Relaxed surfaces of Ba2HfZnGeO3 (P4/nmm)

Miller indices refer to the conventional cell with roughly a = 4.2 Å, c = 15.9 Å. A slab's termination, or an adsorbate's site, needn't be the most stable one. Unless it was free, the lattice is the bulk crystal's, which may come from another functional.

A (001) slab with Ba2Ge2Zn2 beyond the crystal's formula (6 Ba, 4 Ge, 2 Hf, 6 O and 4 Zn atoms), relaxed in PBEsol:
22
Lattice="4.2267 0 0 0 4.2267 0 0 0 36.8626" pbc="T T F"
Ba 3.17 3.17 7.879
Ge 1.057 1.057 9.027
Zn 3.17 1.057 10.524
Zn 1.057 3.17 10.524
Ge 3.17 3.17 12.03
Ba 1.057 1.057 13.176
O 3.17 1.057 15.181
O 1.057 3.17 15.181
Hf 3.17 3.17 15.196
Ba 1.057 1.057 17.037
O 3.17 3.17 17.214
O 1.057 1.057 19.648
Ba 3.17 3.17 19.826
Hf 1.057 1.057 21.667
O 3.17 1.057 21.681
O 1.057 3.17 21.681
Ba 3.17 3.17 23.686
Ge 1.057 1.057 24.833
Zn 3.17 1.057 26.339
Zn 1.057 3.17 26.339
Ge 3.17 3.17 27.836
Ba 1.057 1.057 28.983

A (001) slab (4 Ba, 2 Ge, 2 Hf, 6 O and 2 Zn atoms), relaxed in PBEsol:
16
Lattice="4.2267 0 0 0 4.2267 0 0 0 29.1521" pbc="T T F"
O 1.057 1.057 7.871
Ba 3.17 3.17 7.986
Hf 1.057 1.057 9.828
O 3.17 1.057 9.867
O 1.057 3.17 9.867
Ba 3.17 3.17 11.91
Ge 1.057 1.057 13.074
Zn 3.17 1.057 14.576
Zn 1.057 3.17 14.576
Ge 3.17 3.17 16.078
Ba 1.057 1.057 17.242
O 3.17 1.057 19.285
O 1.057 3.17 19.285
Hf 3.17 3.17 19.324
Ba 1.057 1.057 21.166
O 3.17 3.17 21.281

A (001) slab with Ba4Ge2Zn4 beyond the crystal's formula (12 Ba, 6 Ge, 4 Hf, 12 O and 8 Zn atoms), relaxed in PBEsol:
42
Lattice="5.9774 0 0 0 5.9774 0 0 0 36.8626" pbc="T T F"
Ba 4.483 0 7.936
Ba 1.494 2.989 7.935
Ge 1.494 0 9.086
Zn 3.068 1.574 10.512
Zn 5.898 1.574 10.512
Zn 3.068 4.403 10.512
Zn 5.898 4.403 10.512
Ge 4.483 0 11.996
Ge 1.494 2.989 11.996
Ba 1.494 0 13.165
Ba 4.483 2.989 13.186
Hf 4.483 0 15.204
O 2.989 1.495 15.177
O 5.977 1.495 15.177
Hf 1.494 2.989 15.204
O 2.989 4.482 15.177
O 5.977 4.482 15.177
Ba 1.494 0 17.032
Ba 4.483 2.989 17.033
O 4.483 0 17.214
O 1.494 2.989 17.215
O 1.494 0 19.648
O 4.483 2.989 19.649
Ba 4.483 0 19.829
Ba 1.494 2.989 19.831
Hf 1.494 0 21.658
O 2.989 1.493 21.686
O 5.977 1.493 21.686
Hf 4.483 2.989 21.658
O 2.989 4.484 21.686
O 5.977 4.484 21.686
Ba 4.483 0 23.677
Ba 1.494 2.989 23.698
Ge 1.494 0 24.866
Ge 4.483 2.989 24.866
Zn 3.068 1.415 26.35
Zn 5.898 1.415 26.35
Zn 3.068 4.563 26.35
Zn 5.898 4.563 26.35
Ge 1.494 2.989 27.776
Ba 1.494 0 28.927
Ba 4.483 2.989 28.927
